Relaxed structures from a DFT study of interstitial H near the interface of amorphous Al2O3 on amorphous InGaZn4O7

They can include metastable forms and reference structures, such as a clean host or a free molecule. Learned potentials proposed many of the starting structures, and made any amorphous part.

A periodic cell (Al104Ga22HIn22O310Zn88, charge +1), relaxed in HSE06:
547
Lattice="11 11 0 -11 11 0 0 0 25.5228" pbc="T T T"
Zn 3.549 4.503 0.004
Al -7.38 12.371 0.022
Zn 3.56 15.419 0.038
Al 3.62 12.357 0.051
O -2.52 18.631 0.147
Zn 0.55 1.354 0.238
O -2.448 7.768 0.16
Zn 0.545 12.365 0.159
O 5.509 14.899 0.164
Al -0.291 4.596 0.347
Al -0.352 15.591 0.308
In -3.686 16.676 0.327
Zn 2.198 7.045 0.406
Zn -0.497 7.92 0.407
Zn -5.922 8.642 0.357
Zn 5.081 8.656 0.405
Zn 2.189 18.031 0.416
Zn -0.53 18.875 0.437
Ga -4.36 11.537 0.485
Ga 6.654 11.471 0.519
O -5.465 15.177 0.454
O 6.999 9.692 0.59
O -3.96 9.78 0.554
In -3.42 5.83 0.663
O -7.797 8.887 0.763
O 3.196 8.875 0.777
O 6.005 7.106 1.344
O 2.986 5.661 1.425
O -4.998 7.228 1.406
Zn -2.395 13.349 1.397
Zn 8.61 13.291 1.431
O 2.981 16.635 1.417
O -7.012 12.88 1.676
O 3.959 12.874 1.702
O -0.57 1.593 1.844
O -0.592 12.569 1.783
O -3.216 15.064 2.039
O -3.236 3.982 2.055
O -0.131 4.508 2.129
O 0.87 7.627 2.087
In 7.752 8.347 2.104
In -3.262 8.469 2.098
O -4.102 12.39 2.097
O 6.86 12.358 2.108
O -0.139 15.476 2.08
O 0.893 18.615 2.059
In 5.714 14.203 2.264
Zn 4.466 6.503 2.405
In -5.245 14.212 2.442
Zn 4.453 17.538 2.373
O -2.368 6.59 2.53
Zn 1.361 5.721 2.587
Zn -8.634 8.941 2.621
Zn 2.375 8.928 2.63
Zn 1.343 16.707 2.58
Zn -0.298 10.918 2.778
Zn 10.756 10.927 2.83
O -2.114 17.753 2.806
O -1.468 9.366 2.939
O -9.297 10.736 2.928
O -1.491 20.454 2.875
O 1.667 10.705 3.037
Ga -7.93 11.988 3.037
Ga 3.049 11.98 3.055
Zn 0.323 13.801 3.14
Zn 0.34 2.819 3.17
O 4.872 15.892 3.301
O 4.81 4.874 3.394
Zn -0.504 7.719 3.542
Zn -0.53 18.763 3.523
In -2.072 4.837 3.63
O -7.217 7.927 3.619
O 3.798 7.914 3.617
O 6.928 9.521 3.59
O -4.046 9.588 3.634
In -2.041 15.862 3.643
O 2.192 2.476 3.791
O -6.585 11.043 3.839
O 4.384 11.015 3.843
Zn 6.285 11.626 3.842
O 2.168 13.464 3.788
Zn -4.658 11.619 3.857
Zn -5.724 8.948 4.442
O -5.366 13.503 4.415
O 5.526 13.547 4.357
O 1.92 5.501 4.469
Zn 5.302 8.913 4.466
Ga 8.618 9.985 4.534
O 1.94 16.454 4.45
Ga -2.35 10.007 4.596
In 3.44 14.869 4.628
O -0.796 3.42 4.688
In 3.347 3.898 4.737
O -0.794 14.386 4.663
Zn -5.244 5.723 4.837
O -0.725 11.167 4.767
O 10.268 11.156 4.802
O 0.884 19.361 4.839
O 0.922 8.4 4.865
Zn -5.281 16.715 4.907
O -1.056 6.328 5.009
Zn 2.605 7.34 5.09
Zn 2.583 18.314 5.069
Zn 1.022 10.35 5.175
O -1.04 17.219 5.217
O -3.422 5.017 5.28
O 7.648 11.389 5.318
O -3.449 16.005 5.259
Zn -10.091 10.276 5.391
O -3.313 11.407 5.377
O -4.649 7.376 5.556
O 6.34 7.359 5.605
Zn -6.735 11.491 5.723
Zn 4.259 11.47 5.731
O -2.064 19.598 5.705
In 0.345 4.852 5.753
O -2.072 8.634 5.786
In 0.393 15.786 5.779
Ga -2.875 6.868 5.906
Zn -1.574 12.541 5.939
Zn 9.401 12.509 5.942
Ga -2.87 17.845 5.904
O -6.371 15.604 6.142
O 4.639 15.645 6.083
O -5.93 9.745 6.202
O 5.078 9.738 6.204
O -8.589 11.23 6.211
O 2.408 11.22 6.213
In -4.523 14.224 6.215
In 6.441 14.217 6.177
In -0.257 7.957 6.602
In -0.282 18.858 6.602
O 1.805 3.6 6.661
O 1.824 14.569 6.699
O 3.239 18.731 6.838
O 3.248 7.727 6.859
Zn -4.373 10.802 6.919
Zn 6.632 10.8 6.902
Zn 1.524 1.668 7.045
O -5.619 12.456 7.035
O 5.375 12.454 7.024
Zn 1.533 12.649 7.071
O 8.179 13.429 7.136
Zn -5.664 8.131 7.231
O -2.79 13.453 7.167
Zn 5.335 8.145 7.266
O 0.552 6.172 7.423
Zn -8.19 9.592 7.433
O 0.712 20.476 7.407
O 0.747 9.463 7.516
Zn 2.77 9.588 7.46
O 0.605 17.136 7.483
O -0.294 1.466 7.601
O -0.291 12.466 7.607
O -2.269 6.908 7.728
O -2.259 17.945 7.743
Zn 4.704 5.112 8.022
Zn 4.69 16.111 7.974
Zn 2.326 6.796 8.248
O 6.263 15.039 8.183
O -4.716 15.051 8.217
Zn 2.354 17.788 8.251
Zn -1.301 2.851 8.546
Ga 1.975 3.845 8.527
O -5.4 6.755 8.538
O -4.239 9.636 8.451
O 6.763 9.653 8.452
O 5.61 6.76 8.564
Zn -6.755 12.186 8.585
Zn 4.245 12.177 8.587
Zn -1.279 13.857 8.568
Ga 1.984 14.837 8.553
Zn 0.046 21.814 8.64
Zn 0.041 10.83 8.665
Zn -3.688 5.63 8.831
Zn -3.988 13.365 8.821
Zn 6.99 13.361 8.802
O -7.159 10.306 8.93
O 3.842 10.296 8.935
O -8.434 13.133 8.894
O 2.575 13.12 8.919
Zn -3.665 16.643 8.855
Zn -0.756 5.725 8.964
Zn -0.719 16.717 8.99
O 3.114 5.127 9.13
In -2.667 8.515 9.14
O 3.137 16.116 9.139
In 8.324 8.524 9.152
O -2.209 4.463 9.339
O 0.399 4.014 9.416
O -2.188 15.477 9.358
O 0.415 14.988 9.458
O -1.494 10.125 9.712
O 9.518 10.124 9.703
O 2.368 7.737 9.874
O -5.308 12.407 9.941
O 5.69 12.401 9.945
O 2.373 18.745 9.868
Zn -5.287 10.241 10.097
Zn 5.706 10.242 10.103
O -2.425 13.046 10.094
O 8.561 13.039 10.078
O -9.817 10.961 10.243
O -0.542 7.122 10.281
O 1.178 10.966 10.272
O -0.527 18.126 10.298
O -3.456 7.091 10.413
Zn -5.466 7.278 10.401
Zn 5.541 7.279 10.423
O -3.449 18.098 10.435
In -8.138 9.614 10.697
In 2.854 9.612 10.704
Ga -2.425 11.376 10.839
Ga 8.576 11.37 10.826
In -8.851 12.689 10.975
In 2.15 12.69 10.996
Ga -2.574 3.675 11.106
Ga 1.095 7.264 11.075
Ga -2.562 14.682 11.12
Ga 1.114 18.263 11.082
Zn 3.476 5.104 11.241
O -6.225 8.846 11.249
Zn 3.486 16.099 11.244
O 4.77 8.846 11.259
Zn 0.409 4.397 11.383
Zn -0.209 9.971 11.411
O -3.82 10.397 11.381
O 7.193 10.374 11.373
Ga -5.585 13.475 11.398
Ga 5.412 13.463 11.408
O -4.382 14.893 11.371
O 6.61 14.886 11.364
Zn 0.421 15.397 11.416
Zn -0.199 20.974 11.401
O -7.288 14.18 11.511
O 3.714 14.177 11.535
Zn -2.014 6.958 11.733
Zn -1.996 17.959 11.74
O -1.398 4.925 11.843
O -7.524 11.317 11.831
O 3.483 11.313 11.838
O -1.39 15.934 11.862
O -6.044 6.145 11.953
O 4.952 6.136 11.96
O 1.71 5.766 12.057
O 1.201 8.81 12.058
O 1.723 16.771 12.069
O 1.211 19.819 12.054
O 0.737 2.654 12.157
O -1.201 11.422 12.189
O 9.804 11.426 12.172
O 0.741 13.651 12.182
O -1.592 8.648 12.664
O -1.587 19.648 12.677
Zn -4.523 5.295 12.781
Zn -4.518 16.299 12.791
O -2.537 2.628 12.897
O -2.531 13.631 12.897
Zn 4.736 7.844 12.99
Zn -6.257 7.851 12.986
Zn -3.247 9.589 13.032
Zn 7.758 9.584 13.036
Ga -0.807 1.975 13.125
O -5.371 12.636 13.139
O 5.637 12.622 13.147
Ga -0.804 12.971 13.14
Al -6.881 11.536 13.426
Al 4.12 11.534 13.435
O -2.996 6.234 13.615
O -2.993 17.231 13.638
Zn 0.024 8.579 13.704
Zn 0.039 19.579 13.697
Zn -1.329 5.281 13.793
Zn -1.324 16.282 13.81
O 3.011 7.537 13.883
O 3.017 18.538 13.891
Al 2.012 6.075 14.019
Al 2.015 17.076 14.043
Zn 1.572 2.687 14.141
O -4.648 8.334 14.116
O 6.337 8.3 14.135
Ga -3.877 13.412 14.116
Ga 7.117 13.422 14.122
Zn -6.684 14.254 14.057
Zn 4.308 14.259 14.077
O 2.737 4.436 14.227
O 0.232 6.664 14.237
Zn 1.571 13.686 14.169
O 2.726 15.433 14.247
O 0.23 17.671 14.247
O -6.762 9.992 14.349
O -7.806 12.664 14.302
O 3.196 12.661 14.312
O -4.804 15.061 14.35
O 6.188 15.066 14.343
O 0.196 1.248 14.427
O -0.458 3.734 14.393
O 4.229 9.983 14.351
O 0.195 12.247 14.445
O -0.461 14.729 14.407
O 7.215 10.611 14.632
O -3.782 10.652 14.614
Al -8.132 8.926 14.95
O 1.241 9.626 14.863
O 1.248 20.629 14.854
Al -3.422 7.313 14.973
Al 2.857 8.919 14.951
Al -3.416 18.312 14.99
Al 5.787 9.742 15.262
Al -5.195 9.765 15.261
Al -10.632 11 15.56
Al 0.371 11.001 15.581
O -1.946 7.812 15.844
O -3.201 12.894 15.774
O 7.784 12.873 15.781
O -1.96 18.83 15.88
O 4.377 5.698 15.993
O 1.848 6.024 15.988
O -1.286 10.418 15.975
O 9.716 10.426 15.977
Al -2.867 11.187 15.986
Al 8.121 11.168 16
O 4.346 16.697 16.008
O 1.825 17.015 16.006
Al -0.235 3.772 16.108
Al 2.973 4.434 16.119
Al 0.2 6.708 16.057
Al -0.249 14.771 16.123
Al 2.964 15.445 16.149
Al -5.106 15.745 16.063
Al 5.895 15.784 16.055
Al 0.189 17.706 16.07
O 1.498 3.255 16.248
O -4.194 6.386 16.229
O -6.413 14.245 16.161
O 4.597 14.251 16.166
O 1.49 14.268 16.278
O -4.087 17.33 16.289
O -0.876 5.416 16.6
O -7.802 8.422 16.595
O 3.187 8.4 16.595
O -5.663 11.166 16.568
O 5.325 11.151 16.571
O -0.923 16.42 16.582
O -4.595 8.922 16.711
O 6.334 8.868 16.711
O -3.6 4.165 16.975
Al -1.269 8.954 16.97
O -3.637 15.122 17.021
Al -1.254 19.972 16.983
O 0.332 8.183 17.077
O -10.097 11.529 17.067
O 0.909 11.545 17.081
Al -6.17 12.78 17.107
Al 4.843 12.784 17.106
O 0.339 19.188 17.084
O -1.157 2.879 17.241
O -1.15 13.855 17.256
Al 3.489 6.495 17.363
Al 3.518 17.501 17.403
Al 1.618 1.991 17.51
Al -2.436 5.361 17.545
Al 1.618 13.008 17.541
Al -3.042 13.507 17.545
Al 7.963 13.546 17.518
Al -2.527 16.406 17.472
O 7.728 10.962 17.741
O -3.262 11.067 17.737
Al -4.566 7.462 17.79
Al 6.402 7.452 17.814
Al 1.92 8.646 17.834
Al 1.936 19.659 17.826
O 3.055 4.736 17.896
O -7.721 12.52 17.933
O 3.291 12.541 17.945
O 3.084 15.738 17.93
Al 6.063 10.23 17.981
Al -4.908 10.258 17.988
O 6.174 13.33 18.207
O -4.862 13.353 18.23
O 5.038 6.483 18.411
O -5.968 6.569 18.435
O -3.209 6.593 18.561
O 2.429 7.189 18.62
O -3.253 17.588 18.631
O 2.433 18.21 18.629
O -1.54 9.433 18.664
O -1.522 20.403 18.689
O -8.788 10.038 18.848
O 2.227 10.031 18.833
O 1.082 2.939 18.897
O 1.096 13.95 18.94
Al -0.808 3.059 19.096
O -1.831 4.563 19.102
O -5.006 8.828 19.079
O 5.933 8.795 19.076
O -2.216 12.915 19.123
O 8.787 12.881 19.074
Al -0.806 14.079 19.094
O -1.841 15.585 19.063
Al -2.059 11.148 19.242
Al 8.924 11.122 19.244
Al 3.326 11.343 19.243
O -5.915 11.136 19.337
O 5.082 11.111 19.343
Al -7.675 11.339 19.255
Al 2.457 4.181 19.417
Al 2.535 15.194 19.474
Al -5.346 14.068 19.73
Al 5.751 14.101 19.715
O -7.123 14.119 20.046
O -4.539 4.694 20.055
O 1.122 5.265 20.079
Al -5.795 5.939 20.073
Al 5.141 5.964 20.073
O 0.719 8.405 20.111
Al -1.008 8.506 20.053
O 3.957 14.117 20.098
O 1.169 16.304 20.055
Al -2.72 16.675 20.109
Al -0.968 19.508 20.083
Al -2.813 5.621 20.151
O -0.317 11.248 20.249
O 0.749 19.42 20.182
Al 2.009 6.95 20.319
O 10.658 11.233 20.269
Al 2.061 17.97 20.337
Al 1.19 10.131 20.41
Al -9.821 10.157 20.423
O -4.611 15.663 20.367
O -1.678 7.002 20.465
O -1.589 17.973 20.533
O 3.524 5.634 20.605
Al -5.944 8.647 20.568
Al 4.992 8.68 20.566
O -3.25 10.811 20.553
O 7.746 10.802 20.57
O 3.589 16.584 20.641
O -8.568 11.431 20.797
O 2.446 11.422 20.779
O -0.452 2.996 20.935
Al 6.099 11.348 20.872
Al -4.901 11.353 20.884
O -0.474 14.043 20.949
O -7.669 8.334 20.98
O 3.272 8.379 20.965
O 5.907 13.072 21.144
O -5.134 7.16 21.19
O 5.813 7.177 21.183
O -5.173 13.073 21.154
Al 0.593 4.314 21.433
Al 0.621 15.348 21.383
O -1.468 9.186 21.642
Al -0.246 12.422 21.648
O -1.511 20.178 21.648
Al -0.254 1.403 21.684
O -5.713 9.989 21.663
O 5.3 9.984 21.681
Al 4.262 13.645 21.84
Al -6.897 13.673 21.82
O 2.253 3.723 22.044
O -2.606 5.54 22.029
O 2.211 14.747 22.031
O -2.753 16.519 21.995
O 1.807 6.659 22.123
O 1.856 17.652 22.136
Al -1.972 7.292 22.189
Al -2.591 10.471 22.214
Al 8.391 10.486 22.244
Al -1.98 18.381 22.213
O 0.969 10.045 22.344
O -10.091 10.119 22.385
Al 3.301 5.385 22.471
O -1.734 12.085 22.518
O 9.237 12.111 22.546
Al -4.468 15.597 22.468
Al 3.301 16.342 22.507
Al -8.67 11.333 22.601
Al 2.354 11.324 22.565
O -6.218 15.173 22.552
Al 2.91 8.118 22.73
Al -8.001 8.068 22.752
O -7.078 12.175 22.77
O 3.963 12.159 22.765
O 4.723 15.085 22.82
O 1.065 1.651 22.944
O -4.166 11.336 22.948
O 1.076 12.613 22.914
O -0.191 15.886 22.87
O -0.185 4.781 22.967
O -3.365 7.946 22.998
O 7.594 7.956 23
O 6.834 11.327 23.004
O -3.267 14.363 23.022
O 4.159 6.902 23.139
Al -5.013 7.218 23.081
Al 5.896 7.318 23.066
O -6.772 6.826 23.17
Al -2.029 4.579 23.349
O -0.571 7.489 23.276
Al -1.9 15.535 23.253
O -0.572 18.51 23.287
Al -0.386 9.309 23.358
Al -5.945 10.577 23.377
Al 5.056 10.592 23.396
O 7.566 14.378 23.415
Al -0.38 20.325 23.415
O -7.748 9.847 23.471
O 3.248 9.873 23.489
Al -3.103 12.676 23.463
Al 0.825 6.363 23.65
Al 7.9 12.658 23.565
Al 0.844 17.381 23.646
Al 1.691 3.275 23.789
Al 1.669 14.263 23.759
O 8.952 9.92 23.913
O -2.042 9.954 23.887
O -4.534 16.768 23.851
O 2.3 5.111 24.043
Al 6.048 15.222 24.008
O -5.238 8.882 24.087
O 5.737 8.879 24.112
O 2.271 16.086 24.065
O -4.443 5.88 24.21
O 1.917 7.891 24.221
O 1.942 18.873 24.218
Al -3.305 8.902 24.547
Al 7.681 8.87 24.574
O -7.851 13.813 24.728
O 3.009 13.745 24.779
Al -8.884 9.589 24.998
Al 2.108 9.6 25.003
O 0.349 14.183 25.021
O -1.961 15.704 25.024
O 0.487 3.192 25.146
O -1.9 4.733 25.127
O 0.286 9.561 25.07
O -5.954 11.433 25.061
O 5.05 11.414 25.095
O 0.293 20.523 25.112
O -3.128 12.663 25.202
O 8.02 12.45 25.283
H -5.217 14.581 25.261
O 0.355 6.162 25.415
O -8.835 11.371 25.405
O 0.311 17.147 25.388
O 2.166 11.342 25.506
